Relaxed surfaces of GaMnNi2 (Fm-3m)

Miller indices refer to the conventional cell with roughly a = 5.8 Å. A slab's termination, or an adsorbate's site, needn't be the most stable one. Unless it was free, the lattice is the bulk crystal's, which may come from another functional.

A (110) slab (5 Ga, 5 Mn and 10 Ni atoms, net moment 24.2 μB), relaxed in r2SCAN:
20
Lattice="4.0791 0 0 0 5.7688 0 0 0 22.4383" pbc="T T F"
Ga 0 0 7.031
Mn 0 2.884 7.02
Ni 2.04 1.341 7.27
Ni 2.04 4.428 7.27
Ga 2.04 2.884 9.142
Ni 0 1.444 9.169
Ni 0 4.324 9.169
Mn 2.04 0 9.25
Ga 0 0 11.219
Ni 2.04 1.481 11.219
Mn 0 2.884 11.219
Ni 2.04 4.288 11.219
Mn 2.04 0 13.188
Ni 0 1.444 13.269
Ga 2.04 2.884 13.297
Ni 0 4.324 13.269
Ni 2.04 1.341 15.168
Ni 2.04 4.428 15.168
Ga 0 0 15.407
Mn 0 2.884 15.418

A (331) slab (16 Ga, 16 Mn and 32 Ni atoms, net moment 76.9 μB), relaxed in r2SCAN:
64
Lattice="4.0791 0 0 0 17.7805 0 0 0 24.8676" pbc="T T F"
Mn 0 2.782 7.214
Ni 2.04 1.289 7.714
Ni 0 10.103 7.716
Ga 0 17.735 7.724
Ga 2.04 8.817 7.763
Ni 0 7.552 8.248
Mn 2.04 6.058 8.275
Mn 0 14.977 8.344
Ni 2.04 16.488 8.267
Ni 0 4.704 8.875
Ni 2.04 13.552 8.892
Ga 2.04 3.345 9.009
Ga 0 12.193 8.972
Ni 2.04 10.819 9.374
Ni 0 1.876 9.511
Mn 2.04 0.471 9.903
Mn 0 9.373 9.863
Ni 2.04 7.931 10.127
Ni 0 16.836 10.13
Ga 0 6.576 10.438
Ga 2.04 15.421 10.426
Ni 2.04 5.18 10.746
Ni 0 14.012 10.752
Mn 0 3.76 11.131
Mn 2.04 12.617 11.108
Ni 2.04 2.377 11.441
Ni 0 11.268 11.44
Ga 2.04 9.829 11.738
Ga 0 0.914 11.803
Ni 0 8.429 12.136
Ni 2.04 17.265 12.142
Mn 2.04 7.043 12.442
Mn 0 15.884 12.426
Ni 0 5.663 12.725
Ni 2.04 14.498 12.732
Ga 2.04 4.233 13.064
Ga 0 13.098 13.13
Ni 0 2.77 13.426
Ni 2.04 11.659 13.427
Mn 2.04 1.387 13.737
Mn 0 10.31 13.76
Ni 2.04 8.915 14.116
Ni 0 17.748 14.122
Ga 0 7.507 14.442
Ga 2.04 16.351 14.43
Ni 2.04 6.091 14.737
Ni 0 14.997 14.741
Mn 0 4.676 14.965
Mn 2.04 13.554 15.005
Ni 2.04 3.271 15.357
Ni 0 12.109 15.493
Ga 0 1.802 15.859
Ga 2.04 10.735 15.896
Ni 2.04 0.443 15.992
Ni 0 9.376 15.976
Mn 2.04 7.951 16.523
Ni 0 6.44 16.601
Ni 2.04 15.376 16.619
Mn 0 16.869 16.592
Ga 2.04 5.193 17.143
Ga 0 14.111 17.104
Ni 0 3.858 17.153
Ni 2.04 12.824 17.152
Mn 2.04 2.365 17.654

A (111) slab (4 Ga, 4 Mn and 8 Ni atoms, net moment 19.2 μB), relaxed in r2SCAN with the first 6 atoms held:
16
Lattice="4.0791 0 0 -2.0396 3.5326 0 0 0 26.7697" pbc="T T F"
Ni 0 0 11.303
Ga 0 2.355 12.136
Ni 2.04 1.178 12.969
Mn 0 0 13.801
Ni 0 2.355 14.634
Ga 2.04 1.178 15.466
Mn 0 2.355 7.143
Ni 2.04 1.178 8.108
Ga 0 0 8.678
Ni 0 2.355 9.651
Mn 2.04 1.178 10.497
Ni 0 0 16.276
Mn 0 2.355 17.097
Ni 2.04 1.178 18.041
Ga 0 0 18.837
Ni 0 2.355 19.366

A (211) slab (9 Ga, 9 Mn and 18 Ni atoms, net moment 42.9 μB), relaxed in r2SCAN:
36
Lattice="4.0791 0 0 0 9.9918 0 0 0 23.7004" pbc="T T F"
Mn 2.04 8.457 7.083
Ga 2.04 3.475 7.199
Ni 2.04 5.929 7.288
Ni 2.04 1.064 7.382
Ga 0 0.051 8.173
Mn 0 5.022 8.172
Ni 0 2.538 8.301
Ni 0 7.541 8.264
Ni 2.04 4.25 9.517
Ga 2.04 6.742 9.476
Ni 2.04 9.253 9.453
Mn 2.04 1.76 9.578
Ni 0 5.833 10.64
Mn 0 8.359 10.619
Ni 0 0.85 10.691
Ga 0 3.345 10.668
Ni 2.04 7.492 11.782
Ga 2.04 0 11.85
Ni 2.04 2.5 11.918
Mn 2.04 4.996 11.85
Ga 0 6.646 13.032
Ni 0 9.142 13.01
Mn 0 1.633 13.081
Ni 0 4.159 13.06
Mn 2.04 8.232 14.122
Ni 2.04 0.739 14.247
Ga 2.04 3.249 14.224
Ni 2.04 5.742 14.183
Ni 0 2.451 15.436
Ni 0 7.454 15.4
Mn 0 4.97 15.528
Ga 0 9.941 15.527
Ni 2.04 8.928 16.318
Ni 2.04 4.063 16.412
Ga 2.04 6.517 16.502
Mn 2.04 1.535 16.617
